Relaxed surfaces of Te2As15S16Br15 (P1)

Miller indices refer to the conventional cell with roughly a = 8.2 Å, b = 7.9 Å, c = 18.1 Å, alpha = 90.1°, beta = 94.2°, gamma = 90.2°. A slab's termination, or an adsorbate's site, needn't be the most stable one. Unless it was free, the lattice is the bulk crystal's, which may come from another functional.

A (102) slab (30 As, 30 Br, 32 S and 4 Te atoms), relaxed in r2SCAN+rVV10 with the first 32 atoms held:
96
Lattice="8.0565 0 0 -0.0221 25.7707 0 0 0 23.9381" pbc="T T F"
S 1.767 5.945 10.247
S 0.2 12.392 10.296
S 1.762 18.896 10.289
S 5.827 18.872 10.307
S 0.18 25.369 10.325
S 4.107 25.367 10.288
S 5.891 6.048 10.359
S 4.191 12.367 10.405
Br 0.012 15.994 10.729
Br 4.011 16.009 10.74
Te 7.844 3.025 10.82
Br 4.016 3.203 10.819
Br 1.948 9.578 10.832
Br 6.013 9.639 10.847
Br 1.87 22.423 10.798
Br 5.917 22.481 10.815
Br 3.936 7.43 13.122
Br 3.967 20.369 13.091
Br 5.963 1.005 13.178
Br 1.983 1.055 13.157
Br 7.951 7.547 13.158
Br 2.005 14.047 13.167
Br 6.046 14.066 13.193
Br 7.966 20.319 13.157
S 2.03 4.645 13.629
S 7.743 11.108 13.627
S 2.124 17.425 13.637
S 3.765 24.019 13.639
S 7.803 24.007 13.621
S 6.235 4.653 13.714
S 3.904 11.086 13.654
S 6.172 17.488 13.68
Br 3.982 14.465 7.119
Br 3.995 1.527 7.165
Br 7.99 1.681 7.202
Br 7.987 14.409 7.193
Br 1.982 20.905 7.177
Br 6.003 20.883 7.182
Br 1.992 8.205 7.262
Br 6.023 8.225 7.284
S 7.745 5.243 7.643
S 3.916 5.225 7.677
S 2.155 11.515 7.679
S 6.202 11.592 7.723
S 3.794 18.129 7.68
S 7.828 18.105 7.662
S 2.03 24.534 7.651
S 6.259 24.528 7.74
As 2.593 0.596 8.923
As 0.405 23.566 8.945
As 1.285 4.117 8.955
As 3.437 6.925 8.989
As 7.463 7.013 9.006
As 0.61 10.442 9.035
As 4.676 10.502 9.036
As 6.643 13.425 8.987
As 1.35 17.107 8.968
As 5.369 17.106 8.967
As 7.357 19.943 8.956
As 3.307 19.98 8.971
As 4.639 23.587 8.974
As 6.775 0.836 9.145
As 5.546 4.159 9.127
Te 2.524 13.467 9.06
As 3.311 0.091 14.945
As 7.351 0.056 14.943
As 2.557 6.468 14.903
As 3.449 12.775 14.914
As 6.629 19.333 14.936
As 1.333 23.013 14.915
As 5.352 23.008 14.911
As 0.474 3.643 14.969
As 4.635 3.675 14.961
As 1.282 9.992 14.954
As 7.487 12.889 14.978
As 0.587 16.353 14.986
As 4.655 16.401 14.993
Te 2.509 19.398 14.997
As 6.685 6.599 15.067
As 5.643 9.99 15.224
S 1.726 11.848 16.213
S 0.179 18.283 16.247
S 0.169 5.486 16.306
S 4.126 5.486 16.253
S 5.896 11.963 16.35
S 4.164 18.261 16.346
S 1.733 24.786 16.261
S 5.792 24.757 16.278
Br 1.924 2.56 16.728
Br -0.003 21.855 16.681
Br 3.976 21.867 16.687
Br 5.934 2.601 16.761
Te 7.784 8.944 16.81
Br 4.003 9.109 16.823
Br 1.919 15.468 16.791
Br 5.994 15.57 16.837

A (001) slab (15 As, 15 Br, 16 S and 2 Te atoms), relaxed in r2SCAN+rVV10 with the first 28 atoms held:
48
Lattice="8.0565 0 0 -0.0252 8.379 0 0 0 34.0687" pbc="T T F"
Br 3.961 4.136 11.677
Br 7.96 4.148 11.759
Br -0.019 7.761 13.13
Br 3.98 7.778 13.127
As 6.62 4.718 13.721
Te 2.505 4.81 13.735
S 6.166 2.53 14.14
S 2.118 2.456 14.155
S 0.169 4.921 15.388
S 4.159 4.981 15.483
As 4.637 2.713 15.831
As 0.574 2.676 15.87
Br 1.973 8.126 16.228
Br 6.015 8.158 16.233
Br 5.981 3.378 17.734
Br 1.916 3.325 17.767
As 7.448 0.219 18.318
As 3.422 0.132 18.364
S 7.711 6.388 18.642
S 3.873 6.392 18.677
S 1.735 0.355 19.94
S 5.86 0.508 19.946
As 1.253 6.532 20.357
As 5.529 6.685 20.462
Br 7.919 3.552 20.846
Br 3.904 3.444 20.903
Br 3.96 7.215 22.294
Te 7.788 7.09 22.42
Br 1.994 0.475 7.169
Br 6.013 0.491 7.166
As 3.36 0.899 9.104
As 7.373 0.903 9.109
S 3.8 7.077 9.454
S 7.81 7.081 9.453
S 1.824 1.106 10.801
S 5.849 1.098 10.817
As 1.305 7.298 11.121
As 5.342 7.281 11.131
As 2.531 4.022 22.873
As 6.625 4.15 22.889
S 2.029 1.841 23.254
S 6.152 1.879 23.269
S 0.127 4.305 24.527
S 4.104 4.301 24.507
As 4.61 2.111 24.924
As 0.507 2.079 24.96
Br 1.911 2.579 26.863
Br 5.942 2.64 26.862

A (100) slab (30 As, 30 Br, 32 S and 4 Te atoms), relaxed in r2SCAN+rVV10 with the first 69 atoms held:
96
Lattice="8.0565 0 0 0.0282 18.3844 0 0 0 33.5556" pbc="T T F"
S 6.263 13.059 11.362
As 0.605 2.137 11.576
As 4.668 2.179 11.61
As 0.455 11.516 11.64
As 4.649 11.531 11.671
Br 1.895 9.477 12.31
Br 1.948 0.293 12.362
Br 6.013 0.33 12.413
Br 5.942 9.51 12.361
Br 7.991 6.345 12.741
Br 3.993 6.426 12.724
Br 3.964 15.558 12.712
Br 7.979 15.623 12.815
Te 2.536 4.423 13.547
As 6.652 4.43 13.455
As 2.572 13.67 13.454
As 6.742 13.695 13.724
S 4.191 2.692 13.846
S 0.2 2.783 13.78
S 4.132 12.049 13.831
S 0.205 12.026 13.86
S 3.79 8.849 15.508
S 7.828 8.852 15.486
S 3.933 17.995 15.488
S 7.771 18.03 15.482
As 1.352 7.248 15.82
As 5.375 7.247 15.818
As 1.313 16.33 15.751
As 5.589 16.237 15.912
Br 0.012 5.244 16.445
Br 4.011 5.248 16.462
Te 7.847 14.313 16.46
Br 4.019 14.449 16.574
Br 5.966 11.247 16.944
Br 2.005 2.181 17.037
Br 1.986 11.298 16.961
Br 6.046 2.178 17.07
As 3.428 0.079 17.578
As 7.454 0.131 17.661
As 3.322 9.403 17.691
As 7.366 9.382 17.667
S 1.77 16.908 17.917
S 1.762 7.738 17.992
S 5.827 7.708 17.989
S 5.894 16.913 18.069
S 2.124 4.447 19.586
S 2.033 13.725 19.649
S 6.172 4.468 19.66
S 6.238 13.676 19.719
As 0.58 2.753 19.933
As 4.643 2.795 19.967
As 0.429 12.133 19.996
As 4.624 12.147 20.028
Br 1.923 0.909 20.718
Br 1.87 10.093 20.666
Br 5.917 10.126 20.717
Br 5.987 0.946 20.769
Br 3.967 7.042 21.08
Br 7.966 6.962 21.098
Br 3.939 16.174 21.069
Br 7.954 16.24 21.172
As 6.627 5.046 21.811
As 2.547 14.286 21.81
Te 2.511 5.039 21.903
S 0.175 3.399 22.136
As 6.717 14.311 22.08
S 4.165 3.309 22.202
S 0.18 12.642 22.217
S 4.107 12.665 22.187
S 7.9 8.102 7.134
S 3.853 8.112 7.158
As 1.398 6.475 7.563
As 5.406 6.485 7.571
Br 0.042 4.552 8.248
Br 4.06 4.559 8.245
Br 2.027 10.632 8.52
Br 6.059 10.618 8.506
As 3.361 8.77 9.305
As 7.414 8.76 9.272
S 1.818 7.112 9.692
S 5.867 7.109 9.692
S 2.11 3.861 11.23
S 6.166 3.863 11.297
S 2.062 13.107 11.287
S 3.844 0.246 23.736
S 7.694 0.275 23.759
As 1.246 16.964 24.129
As 5.519 16.905 24.265
Te 7.76 14.954 24.833
Br 3.938 15.133 24.934
Br 1.982 2.905 25.116
Br 6.021 2.899 25.225
As 3.341 0.873 25.778
As 7.372 0.931 25.885
S 1.737 17.664 26.244
S 5.837 17.688 26.385

A (10-1) slab (30 As, 30 Br, 32 S and 4 Te atoms), relaxed in r2SCAN+rVV10 with the first 65 atoms held:
96
Lattice="8.0565 0 0 0.0534 19.6351 0 0 0 34.8916" pbc="T T F"
S 2.174 0.808 11.574
S 6.222 0.796 11.649
Te 7.898 11.067 12.943
Br 4.07 11.141 13.105
As 1.363 13.193 13.161
As 5.639 13.041 13.266
S 0.279 18.41 13.435
S 4.269 18.3 13.457
S 3.983 14.812 13.631
S 7.821 14.846 13.64
As 6.677 0.404 13.842
Te 2.561 0.358 13.922
Br 8.016 2.44 14.012
Br 4.018 2.521 14.03
Br 1.92 5.457 14.954
Br 5.967 5.466 15.014
As 0.48 7.588 15.215
As 4.674 7.588 15.25
S 1.82 12.795 15.366
S 5.944 12.735 15.506
S 6.288 9.103 15.621
S 2.084 9.177 15.579
As 3.507 14.346 15.722
As 7.533 14.358 15.819
Br 2.083 16.479 16.127
Br 6.125 16.462 16.155
Br 0.091 19.502 16.894
Br 4.09 19.499 16.912
As 1.378 1.947 17.182
As 5.4 1.947 17.18
S 0.23 7.104 17.442
S 4.157 7.138 17.425
S 3.815 3.528 17.581
S 7.853 3.54 17.562
As 2.597 8.765 17.774
Br 3.989 10.789 17.906
As 6.767 8.673 18.029
Br 8.004 10.805 18.027
Br 2.001 13.761 18.917
Br 6.066 13.773 18.978
As 0.658 15.764 18.99
As 4.721 15.788 19.039
S 5.852 1.44 19.341
S 1.787 1.466 19.356
S 2.202 17.445 19.398
S 6.25 17.432 19.473
As 3.347 3.101 19.792
As 7.391 3.091 19.762
Br 2.011 5.126 19.938
Br 5.992 5.087 19.901
Te 7.873 8.068 20.768
Br 4.044 8.142 20.929
As 1.338 10.194 20.985
As 5.614 10.042 21.09
S 4.244 15.301 21.281
S 0.254 15.411 21.259
S 3.958 11.813 21.456
S 7.796 11.848 21.464
Te 2.59 16.994 21.746
As 6.705 17.04 21.666
Br 8.045 19.077 21.836
Br 4.046 19.157 21.854
S 1.795 9.796 23.19
S 5.919 9.736 23.331
As 3.482 11.348 23.546
Br 2.212 8.535 7.286
Br 6.259 8.528 7.304
As 0.808 10.517 7.419
As 4.927 10.551 7.437
S 2.346 12.207 7.746
S 6.468 12.174 7.729
S 4.424 10.22 9.644
S 0.426 10.2 9.657
As 2.839 11.847 9.933
As 6.92 11.796 10.051
Br 4.203 13.896 10.104
Br 0.141 13.922 10.163
Br 2.077 16.797 11.023
Br 6.14 16.804 11.09
As 0.688 18.723 11.203
As 4.759 18.753 11.256
As 7.484 11.429 23.649
Br 2.105 13.464 23.874
Br 6.119 13.478 23.955
Br 3.997 16.467 24.78
Br 8.049 16.468 24.774
As 1.309 18.502 25.006
As 5.349 18.503 24.99
S 3.756 0.535 25.324
S 7.766 0.532 25.329
S 1.804 18.116 27.178
S 5.827 18.104 27.168
As 3.28 0.173 27.511
As 7.296 0.163 27.515
Br 1.917 2.141 27.717
Br 5.941 2.137 27.735

A (101) slab (30 As, 30 Br, 32 S and 4 Te atoms), relaxed in r2SCAN+rVV10 with the first 48 atoms held:
96
Lattice="8.0565 0 0 0.0031 20.7569 0 0 0 29.9656" pbc="T T F"
Te 7.847 20.559 11.375
Br 4.019 20.729 11.425
S 1.767 2.764 11.664
S 5.891 2.83 11.802
As 0.605 7.447 11.807
As 4.668 7.499 11.821
As 6.652 10.302 12.603
Te 2.536 10.333 12.69
S 3.79 15.174 12.704
S 7.828 15.168 12.683
Br 1.986 18 13.048
Br 5.966 17.947 13.053
Br 1.948 6.075 13.268
Br 6.013 6.13 13.3
S 0.2 8.925 13.564
As 1.352 13.834 13.633
As 5.375 13.832 13.632
S 4.191 8.869 13.661
S 2.03 0.547 14.531
As 7.366 16.531 14.466
As 3.322 16.56 14.479
S 6.235 0.53 14.615
Br 3.936 3.361 14.845
Br 7.951 3.462 14.913
Br 0.012 12.251 15.013
Br 4.011 12.262 15.027
S 5.827 15.129 15.434
S 1.762 15.157 15.424
As 0.429 19.986 15.49
As 4.624 20.013 15.513
As 2.544 1.931 16.284
S 3.904 6.71 16.405
S 7.743 6.739 16.385
As 6.714 2.063 16.521
Br 2.005 9.686 16.788
Br 6.046 9.696 16.819
Br 1.87 18.389 16.925
Br 5.917 18.44 16.958
S 0.176 0.59 17.318
S 4.104 0.599 17.281
As 1.284 5.291 17.316
As 5.56 5.27 17.5
As 3.428 7.979 18.129
As 7.454 8.06 18.185
S 2.124 12.786 18.209
S 6.172 12.835 18.268
Br 3.967 15.763 18.532
Br 7.966 15.697 18.58
S 2.114 17.305 7.146
S 6.267 17.289 7.193
Br 4.02 20.161 7.424
Br 8.022 20.249 7.458
As 0.548 15.987 8.185
As 4.691 16.026 8.178
As 2.632 18.752 8.842
S 3.917 2.807 8.994
S 7.742 2.827 8.969
As 6.752 18.845 9.007
Br 1.99 5.792 9.459
Br 6.025 5.805 9.484
Br 1.93 14.493 9.625
Br 5.983 14.507 9.636
As 1.286 1.368 9.912
S 0.22 17.435 9.918
S 4.181 17.431 9.89
As 5.568 1.364 10.082
As 3.439 4.062 10.73
As 7.465 4.14 10.774
S 2.161 8.848 10.813
S 6.202 8.908 10.87
Br 3.999 11.836 11.143
Br 8.004 11.76 11.187
Te 7.819 3.749 18.793
Br 3.99 3.909 18.836
S 1.743 6.694 19.072
S 5.865 6.762 19.21
As 0.586 11.365 19.185
As 4.656 11.413 19.208
As 6.624 14.234 19.997
Te 2.503 14.274 20.071
S 3.766 19.124 20.085
S 7.781 19.124 20.085
Br 1.923 1.226 20.573
Br 5.913 1.191 20.596
Br 1.916 10.004 20.67
Br 5.987 10.082 20.739
S 0.17 12.849 20.953
S 4.16 12.805 21.043
As 1.299 17.776 21.039
As 5.332 17.764 21.034
As 3.295 20.473 21.855
As 7.314 20.455 21.869
Br 3.976 16.178 22.41
Br 8.046 16.169 22.399
S 1.767 19.052 22.843
S 5.805 19.022 22.854

A (10-2) slab (30 As, 30 Br, 32 S and 4 Te atoms), relaxed in r2SCAN+rVV10 with the first 56 atoms held:
96
Lattice="8.0565 0 0 0.0786 23.948 0 0 0 31.8205" pbc="T T F"
Br 4.039 17.003 11.662
Br 8.054 16.978 11.782
Br 1.945 7.538 13.545
Te 7.923 13.496 13.477
Br 0.062 1.62 13.553
Br 4.062 1.611 13.568
Br 5.993 7.526 13.605
Br 2.052 19.481 13.588
Br 4.095 13.513 13.654
Br 6.116 19.472 13.65
As 0.709 21.35 14.312
As 5.664 15.256 14.427
As 1.388 15.435 14.377
As 4.772 21.357 14.366
As 1.403 3.492 14.504
As 5.425 3.493 14.501
As 0.505 9.466 14.488
As 4.7 9.455 14.521
S 2.253 22.805 15.246
S 6.301 22.769 15.313
S 3.84 4.856 15.397
S 7.878 4.873 15.384
S 2.109 10.849 15.351
S 6.313 10.765 15.366
S 4.008 16.811 15.351
S 7.846 16.841 15.371
S 1.845 14.337 16.332
S 4.294 20.164 16.325
S 0.304 20.275 16.341
S 1.813 2.327 16.401
S 5.877 2.307 16.379
S 0.255 8.281 16.434
S 4.182 8.318 16.429
S 5.97 14.235 16.445
As 3.532 15.688 17.174
As 3.373 3.73 17.347
As 7.416 3.731 17.316
As 2.623 9.743 17.29
As 7.558 15.667 17.27
Te 2.64 21.613 17.319
As 6.756 21.682 17.258
As 6.792 9.572 17.502
Br 2.036 5.596 18.147
Br 6.017 5.571 18.099
Br 4.014 11.612 18.077
Br 4.096 23.622 18.127
Br 8.095 23.551 18.084
Br 8.029 11.587 18.197
Br 6.15 17.546 18.275
Br 2.108 17.571 18.254
Te 7.898 8.106 19.892
Br 2.026 14.091 20.003
Br 0.116 20.178 19.968
Br 4.115 20.169 19.983
Br 4.07 8.123 20.069
Br 6.091 14.082 20.065
Br 2.072 12.875 7.254
Br 6.106 12.856 7.285
As 0.671 14.682 8.041
As 4.777 14.708 8.081
S 2.193 16.176 8.912
S 6.314 16.154 8.917
S 0.279 13.647 10.048
S 4.269 13.669 10.048
As 6.772 15.033 10.94
As 2.69 15.117 10.856
As 4.727 15.949 20.744
As 0.666 15.953 20.661
As 5.646 9.857 20.828
As 1.367 10.047 20.781
As 1.44 22.008 20.934
As 5.477 22.009 20.919
S 3.999 11.491 21.649
S 7.829 11.5 21.698
S 2.183 17.385 21.673
S 6.235 17.363 21.735
S 3.929 23.415 21.843
S 7.94 23.416 21.845
S 4.221 14.702 22.666
S 0.223 14.829 22.669
S 1.868 9.079 22.793
S 1.925 20.823 22.796
S 5.953 20.816 22.785
S 5.947 8.973 22.917
As 3.507 10.54 23.555
As 6.663 16.201 23.622
As 7.518 10.492 23.679
Te 2.532 16.077 23.675
As 3.459 22.254 23.744
As 7.474 22.251 23.744
Br 2.138 12.496 24.514
Br 6.168 12.371 24.584
Br 4.015 18.041 24.634
Br 8.042 17.975 24.593
Br 6.035 0.047 24.68
Br 2.015 0.054 24.667
